Orthorhombic Cs2CuAs from first principles

This crystal was modelled from Cs2AgAs (Cmcm; itself a constructed crystal) by replacing Ag by Cu.

HSE06: hybrid DFT (VASP), gave the structure
r2SCAN: meta-GGA DFT (VASP), relaxed for itself
PET-MAD-S 1.6: machine-learned potential, relaxed for itself
SCAN: meta-GGA DFT (GPAW), at the HSE06 geometry

Computing times, on virtual CPUs of a shared Intel Xeon server
Method | k-points | One run
HSE06 (VASP) | 2×2×2 | not given
r2SCAN (VASP) | 4×4×4 | not given
SCAN (GPAW) | 4×4×4 | 8.5 min on 2 CPUs
MS-PBEl (VASP) | 4×4×4 | not given
PET-MAD-S 1.6 | n/a | under 1 s on 1 CPU
One run is the wall time to compute the 8-atom cell from scratch, at fixed geometry with those k-points, plus any analysis of its bands, orbitals and charges, which differs between methods. Semilocal runs correct the energies, forces and stresses of HSE06 (VASP) for a coarse k-mesh, and a single run's time leaves them out.

The HSE06 k-mesh is coarse, which can put its gap about 0.1 eV off.

{"space_group": "Cmcm (No. 63)", "abc_angstrom": [11.27, 7.741, 6.51], "angles": [90, 90, 90], "sites": [["As", "4c", 0, 0.2184, 0.75], ["Cu", "4a", 0, 0, 0], ["Cs", "8g", 0.1663, 0.3438, 0.25]]}

Property | HSE06 | r2SCAN | PET-MAD-S 1.6 | SCAN
Band gap (eV) | 1.74 | 1.21 | n/a | 1.22
Formation energy (eV/atom) | −0.393 | −0.433 | −0.425 | n/a
Volume per atom (Å³) | 35.50 | 35.07 | 35.08 | n/a
Bulk modulus (GPa) | 17 | 18 | 17 | n/a
Harmonic-mean electron mass (m_e) | n/a | 0.428 | n/a | 0.438
Harmonic-mean hole mass (m_e) | n/a | 1.11 | n/a | 1.15
Shear modulus (GPa) | 5 | 6 | 7 | n/a
Debye temperature from elasticity (K) | 103 | 114 | 122 | n/a

In HSE06 the valence edge is mainly As p and Cu d. OptB88-vdW in the program VASP disagrees on the harmonic-mean electron mass, giving 0.276 m_e.

At 0 K, PBEsol in the program GPAW finds no imaginary vibration at the zone centre.